Relaxed structures from a DFT study of gaseous SFBr; name: bromofluorosulfur

They can include metastable forms and fragments. An ion may have rearranged or come apart. Learned potentials proposed many of the starting structures.

The neutral form of SFBr (1 Br, 1 F and 1 S atoms, singlet), relaxed in ωB97X-D3(BJ):
3
pbc="F F F"
S 0.382 0.576 -0.42
F 1.21 -0.692 0.123
Br -1.593 0.116 0.297

The cation of SFBr (1 Br, 1 F and 1 S atoms, charge +1, doublet), relaxed in ωB97X-D3(BJ):
3
pbc="F F F"
S 0.398 0.527 -0.342
F 1.155 -0.725 0.138
Br -1.553 0.198 0.204

The anion of SFBr (1 Br, 1 F and 1 S atoms, charge -1, doublet), relaxed in ωB97X-D3(BJ):
3
pbc="F F F"
S 0.166 -0.348 0.177
F 1.865 -0.601 -0.043
Br -2.03 0.949 -0.134
